Relaxed crystal structures

Li2SnSe3 (Cc), relaxed in r2SCAN:
{"group": "Cc", "cell": {"a": 7.195, "b": 12.641, "c": 7.122, "beta": 107.53}, "sites": [["Li", "4a", 0, 0.0882, 0], ["Li", "4a", 0.0237, 0.2467, 0.5038], ["Sn", "4a", 0.036, 0.4125, 0.0263], ["Se", "4a", 0.398, 0.4179, 0.1266], ["Se", "4a", 0.3926, 0.0819, 0.1415], ["Se", "4a", 0.3904, 0.2455, 0.6359]]}

Li2SiSe3 (Cmc21), relaxed in r2SCAN:
{"group": "Cmc2_1", "cell": {"a": 12.218, "b": 7.115, "c": 6.365}, "sites": [["Li", "8b", 0.1649, 0.3474, 0], ["Si", "4a", 0, 0.1629, 0.4845], ["Se", "8b", 0.1541, 0.3075, 0.3947], ["Se", "4a", 0, 0.1456, 0.8584]]}

Mg2BeSe3 (Cmc21), relaxed in r2SCAN:
{"group": "Cmc2_1", "cell": {"a": 12.127, "b": 6.997, "c": 6.479}, "sites": [["Mg", "8b", 0.1619, 0.3287, 0], ["Be", "4a", 0, 0.1561, 0.5009], ["Se", "8b", 0.1512, 0.3167, 0.3965], ["Se", "4a", 0, 0.1347, 0.8516]]}

Mg2BeSe3 (Imm2), relaxed in r2SCAN:
{"group": "Imm2", "cell": {"a": 12.053, "b": 3.972, "c": 5.761}, "sites": [["Be", "2a", 0, 0, 0], ["Mg", "4c", 0.338, 0, 0.0037], ["Se", "2b", 0, 0.5, 0.2134], ["Se", "4c", 0.3467, 0.5, 0.2804]]}

MgBe2Se3 (Cc), relaxed in r2SCAN:
{"group": "Cc", "cell": {"a": 11.533, "b": 6.663, "c": 7.258, "beta": 121.09}, "sites": [["Mg", "4a", 0, 0.0874, 0], ["Be", "4a", 0.3387, 0.074, 0.0136], ["Be", "4a", 0.67, 0.0832, 0.0254], ["Se", "4a", 0.1516, 0.1056, 0.4043], ["Se", "4a", 0.4604, 0.0484, 0.3774], ["Se", "4a", 0.7798, 0.1009, 0.3966]]}

ZnBe2Se3 (Cmc21), relaxed in r2SCAN:
{"group": "Cmc2_1", "cell": {"a": 11.267, "b": 6.508, "c": 6.179}, "sites": [["Be", "8b", 0.1699, 0.3371, 0], ["Zn", "4a", 0, 0.1728, 0.5012], ["Se", "8b", 0.1783, 0.3442, 0.3649], ["Se", "4a", 0, 0.1898, 0.8956]]}

MgBe2Se3 (C2), relaxed in r2SCAN:
{"group": "C2", "cell": {"a": 11.948, "b": 5.44, "c": 7.699, "beta": 107.03}, "sites": [["Mg", "4c", 0.1668, 0.25, 0.0908], ["Be", "4c", 0.005, 0.7507, 0.2654], ["Be", "4c", 0.1616, 0.2611, 0.5727], ["Se", "2a", 0, 0.9445, 0], ["Se", "4c", 0.3522, -0.005, 0.1971], ["Se", "4c", 0.1713, 0.5321, 0.3553], ["Se", "2b", 0, 0.0113, 0.5]]}

BaBe2Se3 (Cmcm), relaxed in r2SCAN:
{"group": "Cmcm", "cell": {"a": 9.101, "b": 11.565, "c": 5.26}, "sites": [["Ba", "4c", 0, 0.6803, 0.25], ["Be", "8e", 0.1534, 0, 0], ["Se", "4c", 0, 0.1091, 0.25], ["Se", "8g", 0.2786, 0.8844, 0.25]]}
